Relaxed structures from a DFT study of an O vacancy in a stack of monoclinic HfO2(001) between TiN(111) electrodes

They can include metastable forms and reference structures, such as a clean host or a free molecule. Learned potentials proposed many of the starting structures, and made any amorphous part.

A periodic cell (Hf72N60O143Ti80, net moment 0.4 μB), relaxed in r2SCAN:
355
Lattice="15.3412 0 0 0 10.3626 0 -0.6477 1.15 25.4566" pbc="T T T"
Ti 14.102 2.775 -0.001
Ti 6.421 5.374 -0.002
Ti 4.852 7.965 0.016
Ti 9.403 0.087 0.136
Ti 0.278 0.219 0.079
Ti 6.441 0.169 0.078
Ti 1.738 2.721 0.109
Ti 4.873 2.704 0.06
Ti 7.951 2.784 0.092
Ti 9.411 5.334 0.112
Ti 0.238 5.405 0.101
Ti 1.736 7.938 0.116
Ti 7.896 7.95 0.067
N 1.847 1.001 1.139
N 11.027 1.018 1.131
N 14.071 1.051 1.135
N 3.336 3.598 1.134
N 6.394 3.632 1.136
N 12.545 3.649 1.122
N 1.829 6.183 1.115
N 4.847 6.193 1.123
N 11.019 6.2 1.104
N 14.032 6.238 1.137
N 0.227 8.808 1.146
N 12.525 8.827 1.105
N 4.848 1.006 1.152
N 7.93 1.034 1.224
N 0.255 3.62 1.156
N 9.488 3.597 1.17
N 7.924 6.207 1.175
N 9.47 8.747 1.182
N 3.32 8.774 1.157
N 6.402 8.775 1.172
Ti 3.329 1.844 2.334
Ti 12.552 1.879 2.288
Ti 1.82 4.487 2.333
Ti 4.858 4.463 2.299
Ti 11.027 4.481 2.312
Ti 14.048 4.48 2.312
Ti 3.325 7.029 2.309
Ti 9.466 7.082 2.348
Ti 12.532 7.052 2.273
Ti 4.862 9.649 2.335
Ti 1.81 9.657 2.337
Ti 11.016 9.661 2.339
Ti 14.049 9.661 2.303
Ti 0.27 1.882 2.385
Ti 6.416 1.894 2.376
Ti 9.452 1.909 2.374
Ti 7.913 4.48 2.367
Ti 6.405 7.041 2.36
Ti 0.247 7.077 2.367
Ti 7.933 9.642 2.392
N 12.529 0.173 3.564
N 1.794 2.73 3.596
N 4.856 2.739 3.581
N 7.938 2.756 3.615
N 11.013 2.76 3.582
N 14.057 2.757 3.567
N 0.257 5.33 3.581
N 3.324 5.328 3.578
N 6.39 5.331 3.586
N 9.476 5.336 3.6
N 12.53 5.357 3.56
N 1.792 7.91 3.592
N 4.86 7.913 3.579
N 7.936 7.918 3.61
N 11.007 7.935 3.583
N 14.049 7.941 3.562
N 0.254 10.507 3.584
N 3.321 10.505 3.587
N 6.393 10.513 3.596
N 9.482 10.519 3.607
Ti 1.779 0.992 4.848
Ti 4.852 0.992 4.822
Ti 7.927 1.032 4.829
Ti 14.067 1.033 4.809
Ti 0.263 3.625 4.807
Ti 3.314 3.584 4.808
Ti 6.399 3.603 4.823
Ti 12.528 3.609 4.823
Ti 1.775 6.175 4.84
Ti 4.844 6.169 4.808
Ti 7.932 6.218 4.831
Ti 10.999 6.226 4.846
Ti 14.072 6.217 4.806
Ti 0.263 8.804 4.804
Ti 3.312 8.762 4.819
Ti 6.398 8.783 4.83
Ti 12.532 8.789 4.821
Ti 11.004 1.047 4.85
Ti 9.46 3.615 4.864
Ti 9.459 8.794 4.869
N 0.258 1.846 6.022
N 3.328 1.85 6.024
N 6.395 1.857 6.014
N 9.484 1.887 6.02
N 12.495 1.931 6.042
N 1.802 4.43 6.027
N 4.844 4.486 5.995
N 7.913 4.462 6.049
N 11.006 4.49 6.034
N 14.074 4.472 6.001
N 0.257 7.028 6.023
N 3.329 7.031 6.022
N 6.39 7.036 6.012
N 9.487 7.068 6.022
N 12.498 7.11 6.038
N 1.801 9.61 6.03
N 14.075 9.649 6.002
N 4.839 9.665 5.997
N 11.006 9.67 6.034
N 7.914 9.642 6.051
Ti 1.783 2.703 7.141
Ti 14.079 2.71 7.091
Ti 4.896 2.771 7.066
Ti 6.401 5.289 7.128
Ti 9.448 5.373 7.129
Ti 12.608 5.365 7.076
Ti 1.78 7.881 7.14
Ti 4.898 7.949 7.066
Ti 14.081 7.89 7.097
Ti 6.397 10.469 7.123
Ti 12.611 10.546 7.078
Ti 9.448 10.555 7.129
Ti 7.924 2.686 7.196
Ti 0.254 5.245 7.153
Ti 3.345 5.297 7.175
Ti 7.924 7.862 7.194
Ti 0.251 10.427 7.156
Ti 3.344 10.477 7.179
Ti 11 2.835 7.266
Ti 11 8.014 7.263
O 13.957 1.064 8.431
O 3.349 3.426 8.387
O 13.948 6.243 8.439
O 3.349 8.607 8.386
O 6.267 3.533 8.46
O 6.271 8.713 8.457
O 7.923 0.88 8.551
O 0.433 3.528 8.551
O 7.915 6.069 8.554
O 0.43 8.708 8.555
O 11.201 2.874 9.286
O 11.203 8.054 9.283
Hf 4.237 1.765 9.64
Hf 4.237 6.947 9.641
Hf 9.529 1.862 9.688
Hf 9.529 7.041 9.688
Hf 2.169 4.516 9.806
Hf 2.164 9.695 9.806
Hf 15.013 2.065 9.864
Hf 7.29 4.511 9.943
Hf 12.236 4.469 9.884
Hf 15.009 7.245 9.872
Hf 12.24 9.639 9.875
Hf 7.288 9.688 9.942
O 5.601 0.484 10.318
O 5.606 5.674 10.325
O 10.653 10.724 10.425
O 0.575 5.575 10.458
O 10.696 5.608 10.483
O 0.569 10.754 10.458
O 13.781 3.405 10.821
O 13.776 8.58 10.834
O 8.746 3.331 10.941
O 8.741 8.507 10.939
O 3.543 3.31 10.972
O 3.539 8.49 10.972
O 3.162 0.708 11.182
O 8.293 0.757 11.237
O 13.499 0.829 11.199
O 3.166 5.89 11.186
O 13.511 6.009 11.217
O 8.308 5.934 11.251
O 0.993 3.196 11.386
O 0.988 8.379 11.393
O 6.309 3.536 11.589
O 6.312 8.717 11.598
O 11.465 3.618 11.827
O 11.463 8.783 11.88
Hf 4.733 4.774 12.135
Hf 14.928 4.763 12.136
Hf 4.729 9.95 12.132
Hf 14.915 9.952 12.132
Hf 9.85 4.794 12.24
Hf 9.841 9.975 12.229
Hf 2.433 2.201 12.545
Hf 2.431 7.383 12.547
Hf 7.565 2.22 12.567
Hf 12.678 2.214 12.558
Hf 7.577 7.409 12.583
Hf 12.682 7.374 12.589
O 5.956 0.994 12.946
O 0.879 0.893 12.996
O 11.046 1.06 12.968
O 0.884 6.071 13.002
O 5.969 6.167 12.957
O 11.11 6.147 13.083
O 4.023 3.311 13.521
O 14.263 3.259 13.475
O 4.023 8.492 13.522
O 14.255 8.45 13.497
O 9.131 3.292 13.565
O 9.131 8.488 13.572
O 3.579 0.673 13.78
O 8.685 0.667 13.825
O 8.711 5.847 13.847
O 13.825 5.8 13.829
O 3.584 5.856 13.785
O 13.813 10.982 13.812
O 1.604 3.036 14.268
O 6.744 3.003 14.343
O 1.606 8.213 14.273
O 6.742 8.18 14.351
O 11.932 2.92 14.48
O 11.982 8.004 14.55
Hf 0 1.754 14.756
Hf 5.129 1.765 14.765
Hf 10.246 1.761 14.805
Hf 0.01 6.93 14.769
Hf 5.131 6.949 14.77
Hf 10.299 6.881 14.87
Hf 2.894 4.371 15.173
Hf 8.016 4.357 15.205
Hf 13.104 4.379 15.224
Hf 8.027 9.535 15.208
Hf 13.139 9.534 15.222
Hf 2.889 9.556 15.177
O 11.437 10.632 15.516
O 1.281 5.588 15.586
O 6.386 5.571 15.582
O 6.375 10.734 15.566
O 1.267 10.759 15.576
O 4.454 3.257 16.135
O 14.68 3.257 16.138
O 4.451 8.436 16.138
O 9.572 3.246 16.179
O 9.596 8.426 16.196
O 14.711 8.432 16.156
O 4.01 5.898 16.423
O 9.165 5.904 16.433
O 14.239 5.918 16.433
O 4.005 11.082 16.404
O 9.113 11.079 16.415
O 14.237 11.095 16.422
O 2.094 3.612 16.978
O 7.197 3.596 16.995
O 2.102 8.798 16.997
O 7.212 8.773 17.011
O 12.399 3.749 17.107
O 12.42 8.918 17.146
Hf 0.462 4.817 17.402
Hf 5.569 4.796 17.401
Hf 10.693 4.804 17.418
Hf 0.456 9.992 17.406
Hf 5.564 9.969 17.388
Hf 10.677 9.972 17.403
Hf 3.326 2.208 17.803
Hf 8.451 2.205 17.817
Hf 13.587 2.22 17.822
Hf 3.326 7.386 17.819
Hf 8.467 7.391 17.847
Hf 13.58 7.397 17.845
O 11.848 1.146 18.079
O 11.84 6.334 18.089
O 1.676 1.045 18.171
O 6.82 0.979 18.221
O 1.685 6.213 18.196
O 6.828 6.17 18.231
O -0.199 3.337 18.766
O 4.886 3.318 18.761
O 10 3.3 18.781
O -0.198 8.518 18.801
O 4.89 8.496 18.765
O 10.014 8.505 18.811
O 4.441 11.041 19.023
O 9.529 11.008 19.004
O 14.666 11.035 19.047
O 4.451 5.862 19.063
O 9.537 5.852 19.051
O 14.675 5.862 19.052
O 2.535 2.952 19.63
O 7.616 2.982 19.601
O 7.637 8.152 19.648
O 12.867 2.828 19.739
O 2.535 8.12 19.653
O 12.853 8.016 19.78
Hf 11.142 1.729 19.983
Hf 0.879 1.784 20.047
Hf 6.01 1.76 20.016
Hf 6.029 6.932 20.041
Hf 11.126 6.929 20.03
Hf 0.872 6.968 20.07
Hf 3.722 4.383 20.428
Hf 8.898 4.353 20.435
Hf 14.016 4.378 20.44
Hf 3.728 9.569 20.409
Hf 8.874 9.587 20.447
Hf 14.019 9.56 20.472
O 12.304 5.452 20.658
O 12.306 10.609 20.687
O 2.099 5.564 20.816
O 2.104 10.736 20.779
O 7.284 5.589 20.954
O 7.245 10.768 20.966
O 10.544 3.293 21.319
O 0.204 3.231 21.411
O 5.289 3.23 21.372
O 5.312 8.422 21.37
O 10.451 8.457 21.407
O 0.19 8.401 21.477
O 9.945 11.068 21.549
O 4.867 11.059 21.634
O 4.909 5.838 21.714
O -0.276 5.862 21.707
O 9.948 5.88 21.659
O -0.273 11.047 21.684
O 8.094 3.465 22.166
O 2.926 3.662 22.234
O 7.992 8.71 22.29
O 2.983 8.878 22.262
O 13.262 3.837 22.359
O 13.269 9.065 22.484
Hf 6.429 4.595 22.618
Hf 1.267 4.757 22.717
Hf 11.524 4.778 22.678
Hf 6.315 9.86 22.653
Hf 11.449 9.932 22.694
Hf 1.311 9.951 22.735
Hf 14.044 2.044 22.858
Hf 4.027 2.147 22.941
Hf 9.673 2.302 22.94
Hf 4.098 7.327 22.927
Hf 14.078 7.265 22.913
Hf 9.393 7.453 22.94
O 12.113 1.473 23.098
O 12.173 6.617 23.164
O 2.257 1.259 23.328
O 2.471 6.279 23.32
O 5.661 3.124 24.069
O 5.714 8.309 24.088
O -0.121 3.076 24.188
O 7.349 5.631 24.152
O 4.521 10.805 24.237
O 7.249 10.787 24.235
O 10.12 10.937 24.235
O 8.717 2.964 24.542
Ti 11.927 1.307 25.249
Ti 2.648 6.417 25.334
Ti 11.919 6.5 25.271
Ti 2.676 1.2 25.354
Ti 10.382 3.9 25.419
Ti 10.338 9.108 25.409
Ti 13.429 9.133 25.413

A periodic cell (Hf72N60O143Ti80, net moment 0.7 μB), relaxed in HSE06:
355
Lattice="15.3412 0 0 0 10.3626 0 -0.6477 1.15 25.4566" pbc="T T T"
Ti 6.418 5.382 0.045
Ti 4.819 7.984 0.043
Ti 14.065 7.984 0.014
Ti 0.261 0.227 0.126
Ti 6.428 0.172 0.118
Ti 1.71 2.721 0.133
Ti 4.852 2.704 0.106
Ti 7.945 2.769 0.12
Ti 14.082 2.779 0.055
Ti 9.393 5.339 0.142
Ti 0.218 5.414 0.116
Ti 7.861 7.964 0.108
Ti 9.396 0.105 0.171
Ti 1.724 7.942 0.152
N 11.016 1.024 1.145
N 1.812 6.192 1.146
N 4.832 6.196 1.148
N 11.005 6.199 1.12
N 12.513 8.833 1.14
N 1.837 1.013 1.167
N 4.825 1.017 1.185
N 7.914 1.025 1.247
N 14.059 1.052 1.17
N 0.247 3.62 1.187
N 3.316 3.592 1.151
N 6.388 3.637 1.157
N 9.485 3.603 1.187
N 12.529 3.659 1.156
N 7.913 6.213 1.196
N 14.015 6.243 1.175
N 0.211 8.806 1.183
N 3.301 8.783 1.183
N 6.384 8.771 1.201
N 9.455 8.756 1.197
Ti 3.296 1.842 2.349
Ti 12.539 1.882 2.287
Ti 1.824 4.491 2.313
Ti 4.821 4.458 2.3
Ti 11.021 4.483 2.324
Ti 14.037 4.487 2.329
Ti 3.317 7.04 2.314
Ti 9.443 7.08 2.332
Ti 12.502 7.054 2.266
Ti 4.845 9.649 2.323
Ti 1.795 9.658 2.33
Ti 11.009 9.665 2.345
Ti 14.036 9.668 2.328
Ti 0.261 1.88 2.407
Ti 6.425 1.9 2.388
Ti 9.427 1.916 2.352
Ti 7.886 4.497 2.382
Ti 6.402 7.037 2.364
Ti 0.227 7.082 2.395
Ti 7.919 9.659 2.41
N 9.469 0.164 3.609
N 12.512 0.178 3.569
N 1.782 2.738 3.605
N 4.841 2.742 3.583
N 7.924 2.763 3.62
N 11.004 2.766 3.582
N 14.038 2.766 3.575
N 0.245 5.333 3.578
N 3.308 5.33 3.582
N 6.375 5.339 3.588
N 9.46 5.343 3.601
N 12.513 5.363 3.563
N 1.776 7.915 3.6
N 4.841 7.911 3.583
N 7.923 7.921 3.612
N 10.997 7.937 3.579
N 14.032 7.948 3.57
N 0.239 10.511 3.589
N 3.304 10.509 3.595
N 6.375 10.523 3.602
Ti 4.866 0.966 4.818
Ti 7.928 1.066 4.835
Ti 10.988 1.055 4.842
Ti 14.028 1.06 4.832
Ti 3.293 3.582 4.823
Ti 6.36 3.616 4.833
Ti 12.535 3.595 4.831
Ti 0.27 3.663 4.793
Ti 1.75 6.138 4.834
Ti 4.854 6.143 4.798
Ti 10.987 6.233 4.84
Ti 14.034 6.241 4.823
Ti 7.938 6.256 4.844
Ti 0.27 8.843 4.804
Ti 3.287 8.762 4.828
Ti 6.359 8.797 4.831
Ti 12.544 8.775 4.826
Ti 1.747 0.955 4.852
Ti 9.435 3.605 4.855
Ti 9.439 8.783 4.866
N 0.25 1.848 6.015
N 3.318 1.854 6.02
N 6.377 1.86 5.999
N 9.492 1.897 5.989
N 12.457 1.938 6.029
N 1.801 4.437 6.006
N 4.806 4.49 5.974
N 7.89 4.465 6.031
N 10.995 4.5 6.01
N 14.066 4.477 5.98
N 0.25 7.028 6.013
N 3.32 7.036 6.015
N 6.372 7.037 5.996
N 9.501 7.076 5.995
N 12.462 7.115 6.026
N 1.803 9.617 6.013
N 7.893 9.644 6.032
N 4.8 9.666 5.975
N 10.995 9.68 6.009
N 14.066 9.654 5.983
Ti 4.915 2.8 7.05
Ti 4.919 7.975 7.046
Ti 1.745 2.743 7.105
Ti 14.057 2.704 7.074
Ti 0.254 5.206 7.128
Ti 3.33 5.302 7.134
Ti 6.37 5.263 7.101
Ti 9.427 5.396 7.091
Ti 12.622 5.382 7.057
Ti 1.746 7.918 7.106
Ti 14.055 7.882 7.077
Ti 0.251 10.384 7.131
Ti 6.368 10.446 7.096
Ti 3.33 10.482 7.137
Ti 9.426 10.582 7.09
Ti 12.622 10.564 7.059
Ti 7.929 2.656 7.158
Ti 10.987 2.848 7.227
Ti 7.927 7.835 7.155
Ti 10.986 8.027 7.221
O 13.95 1.077 8.404
O 3.328 3.398 8.368
O 6.262 3.534 8.437
O 13.944 6.256 8.412
O 3.329 8.58 8.366
O 6.263 8.715 8.431
O 7.918 0.878 8.532
O 0.416 3.528 8.537
O 7.907 6.066 8.533
O 0.415 8.708 8.542
O 11.198 2.875 9.239
O 11.197 8.054 9.237
Hf 4.247 1.749 9.619
Hf 4.246 6.931 9.618
Hf 9.544 1.846 9.656
Hf 9.544 7.023 9.655
Hf 15.017 2.051 9.844
Hf 2.184 4.507 9.791
Hf 2.18 9.687 9.791
Hf 12.232 4.449 9.865
Hf 7.301 4.505 9.912
Hf 15.015 7.232 9.85
Hf 12.235 9.616 9.858
Hf 7.3 9.682 9.91
O 5.612 0.478 10.305
O 5.616 5.667 10.311
O 0.598 5.576 10.449
O 10.69 10.743 10.434
O 0.593 10.755 10.449
O 10.73 5.623 10.491
O 13.791 3.406 10.803
O 13.789 8.582 10.815
O 8.751 3.317 10.914
O 8.747 8.493 10.91
O 3.554 3.294 10.956
O 3.55 8.475 10.955
O 3.182 0.695 11.17
O 8.314 0.743 11.217
O 13.533 0.833 11.188
O 3.185 5.878 11.174
O 8.328 5.92 11.23
O 13.544 6.012 11.206
O 1.008 3.193 11.367
O 1.003 8.376 11.375
O 6.325 3.533 11.569
O 6.328 8.714 11.576
O 11.464 3.588 11.789
O 11.464 8.756 11.839
Hf 4.752 4.763 12.12
Hf 14.946 4.756 12.12
Hf 4.748 9.939 12.118
Hf 14.933 9.944 12.117
Hf 9.866 4.784 12.222
Hf 9.856 9.965 12.211
Hf 2.443 2.188 12.536
Hf 7.576 2.21 12.549
Hf 12.687 2.203 12.55
Hf 2.442 7.37 12.538
Hf 7.587 7.399 12.564
Hf 12.691 7.363 12.58
O 5.968 0.988 12.938
O 5.981 6.161 12.949
O 0.893 0.887 12.993
O 11.071 1.031 12.978
O 0.898 6.066 12.999
O 11.132 6.122 13.088
O 4.028 3.306 13.51
O 9.136 3.286 13.549
O 14.269 3.254 13.461
O 14.261 8.445 13.484
O 4.028 8.487 13.51
O 9.133 8.483 13.552
O 3.598 0.67 13.775
O 8.704 0.662 13.813
O 8.731 5.84 13.834
O 13.845 5.797 13.822
O 3.603 5.852 13.779
O 13.834 10.979 13.807
O 1.616 3.033 14.254
O 6.756 2.998 14.325
O 1.619 8.211 14.259
O 6.754 8.176 14.332
O 11.934 2.931 14.45
O 11.98 8.02 14.516
Hf 0.015 1.754 14.75
Hf 5.144 1.764 14.757
Hf 10.258 1.76 14.794
Hf 0.025 6.929 14.763
Hf 5.145 6.949 14.761
Hf 10.314 6.877 14.858
Hf 2.903 4.369 15.17
Hf 8.023 4.355 15.196
Hf 13.11 4.378 15.216
Hf 8.035 9.532 15.199
Hf 13.148 9.533 15.218
Hf 2.899 9.555 15.174
O 11.459 10.65 15.529
O 1.294 5.587 15.589
O 6.397 5.568 15.581
O 6.387 10.733 15.566
O 1.283 10.762 15.582
O 4.459 3.254 16.13
O 14.682 3.254 16.131
O 4.457 8.433 16.133
O 14.715 8.43 16.149
O 9.574 3.244 16.171
O 9.598 8.424 16.184
O 4.028 5.896 16.423
O 9.181 5.903 16.428
O 14.257 5.913 16.433
O 4.025 11.079 16.409
O 9.129 11.078 16.411
O 14.257 11.091 16.424
O 2.103 3.605 16.969
O 7.207 3.594 16.986
O 2.112 8.793 16.987
O 7.221 8.77 17.001
O 12.396 3.729 17.08
O 12.417 8.895 17.118
Hf 0.478 4.816 17.402
Hf 5.582 4.792 17.399
Hf 10.704 4.801 17.412
Hf 0.473 9.993 17.408
Hf 5.579 9.966 17.389
Hf 10.691 9.973 17.396
Hf 3.335 2.206 17.81
Hf 8.457 2.203 17.818
Hf 13.596 2.221 17.824
Hf 3.335 7.386 17.824
Hf 8.474 7.388 17.845
Hf 13.589 7.397 17.845
O 11.874 1.125 18.101
O 11.864 6.311 18.111
O 1.693 1.038 18.19
O 6.829 0.979 18.229
O 1.701 6.21 18.209
O 6.838 6.168 18.237
O -0.194 3.34 18.767
O 4.892 3.32 18.765
O 10.001 3.303 18.779
O -0.193 8.521 18.798
O 4.894 8.499 18.769
O 10.017 8.505 18.804
O 4.459 11.044 19.042
O 9.551 11.011 19.006
O 4.469 5.864 19.072
O 9.555 5.852 19.052
O 14.694 5.869 19.062
O 14.686 11.045 19.059
O 2.54 2.965 19.625
O 7.627 2.981 19.602
O 2.542 8.135 19.649
O 7.649 8.151 19.644
O 12.858 2.865 19.712
O 12.851 8.047 19.754
Hf 11.154 1.739 19.987
Hf 6.026 1.761 20.029
Hf 6.044 6.932 20.046
Hf 11.144 6.931 20.029
Hf 0.893 1.791 20.061
Hf 0.883 6.981 20.076
Hf 3.729 4.386 20.439
Hf 8.907 4.359 20.445
Hf 3.735 9.575 20.428
Hf 8.9 9.584 20.444
Hf 14.025 4.383 20.451
Hf 14.023 9.57 20.482
O 12.337 5.492 20.705
O 12.337 10.657 20.724
O 2.114 5.58 20.837
O 2.119 10.749 20.808
O 7.288 5.583 20.968
O 7.263 10.757 20.965
O 10.544 3.295 21.33
O 0.207 3.242 21.419
O 5.288 3.225 21.386
O 5.32 8.417 21.383
O 10.473 8.465 21.4
O 0.189 8.41 21.478
O 9.959 11.07 21.56
O 4.922 5.838 21.737
O -0.265 5.872 21.731
O 9.964 5.884 21.662
O -0.263 11.054 21.712
O 4.897 11.05 21.677
O 8.096 3.464 22.169
O 2.926 3.653 22.231
O 13.255 3.813 22.343
O 8.029 8.693 22.28
O 2.988 8.872 22.267
O 13.259 9.047 22.454
Hf 6.437 4.582 22.628
Hf 6.366 9.836 22.645
Hf 1.289 4.774 22.719
Hf 11.539 4.778 22.704
Hf 11.459 9.941 22.714
Hf 1.32 9.949 22.758
Hf 14.036 2.041 22.896
Hf 14.065 7.271 22.942
Hf 4.018 2.145 22.976
Hf 9.678 2.307 22.963
Hf 4.108 7.335 22.954
Hf 9.449 7.461 22.96
O 12.106 1.469 23.146
O 12.146 6.633 23.199
O 2.486 6.281 23.346
O 2.252 1.256 23.354
O 5.637 3.136 24.093
O 5.704 8.331 24.107
O -0.152 3.067 24.234
O 7.292 5.607 24.199
O 4.472 10.841 24.319
O 7.215 10.774 24.26
O 10.099 10.956 24.262
O 8.698 2.964 24.555
Ti 11.919 1.304 25.284
Ti 2.635 6.425 25.348
Ti 11.92 6.499 25.302
Ti 2.647 1.2 25.384
Ti 10.386 3.902 25.432
Ti 10.335 9.124 25.422
